Relaxed point defects in CsBeSiH5 (C2/m)

Each is one defect in a periodic cell, named by the atoms that it adds and removes. Nearby atoms may have rearranged, and its site needn't be the most stable one. Unless it was free, the lattice is the bulk crystal's, which may come from another functional.

One Si vacancy (Be8Cs8H40Si7), relaxed in r2SCANh:
63
Lattice="0 10.4105 0 -5.4917 -15.6157 8.498 7.5846 0 8.4881" pbc="T T T"
H 0.005 4.161 0.014
Si -0.898 0.04 2.744
Si -0.995 5.303 2.709
H -1.694 -3.93 3.343
H 0.453 -0.064 3.41
H -1.433 1.273 3.426
H -1.752 4.177 3.372
H -1.654 -1.026 3.495
H 0.287 5.279 3.5
H 0.599 -2.505 4.943
H 2.721 -1.568 4.906
H 2.736 3.602 4.933
H 2.359 1.32 4.991
H 0.566 2.78 5.002
H 2.475 6.544 4.976
Si 1.934 -2.627 5.637
Si 1.906 2.585 5.672
Cs -1.198 -5.142 6.587
Cs -0.928 0.063 6.599
Cs 5.653 2.56 6.557
Cs 5.644 7.899 6.606
H -3.506 -7.885 6.702
H -3.759 -7.183 6.666
Be -4.591 -10.422 7.94
Be -4.669 -5.081 7.9
Be 1.932 -2.598 7.877
Be 1.944 2.632 7.908
H -1.102 -2.553 8.314
H 5.464 5.227 8.264
H -1.083 -7.72 8.384
H 1.07 -6.684 8.397
H 1.023 -3.658 8.384
H 1.052 -1.533 8.416
H 5.391 0.046 8.356
H 3.174 -2.615 8.538
H 7.501 1.145 8.515
H 1.037 1.604 8.479
H -3.341 -10.388 8.583
H -3.431 -5.108 8.595
H 3.193 2.625 8.553
Be 0.156 -2.594 8.939
Be 0.183 -7.708 8.991
Be 6.648 0.048 8.991
Be 6.69 5.243 8.953
Cs 3.071 -5.183 10.195
Cs -3.518 -12.995 10.333
Cs -3.499 -7.733 10.263
Cs 3.036 -0.005 10.287
Si 0.304 -7.586 11.232
Si 0.188 -2.595 11.184
H -0.081 -11.686 11.859
H 1.658 -7.852 11.852
H -0.003 -6.255 11.872
H -0.788 -3.475 11.918
H 1.472 -2.982 11.88
H -0.559 -8.497 12.062
H 3.875 0.658 13.366
H 1.623 -10.268 13.524
H 3.203 -1.544 13.601
Si 2.937 -10.593 14.19
H 2.924 -5.021 14.978
H 2.109 -9.334 16.912
H 2.045 -6.184 16.931
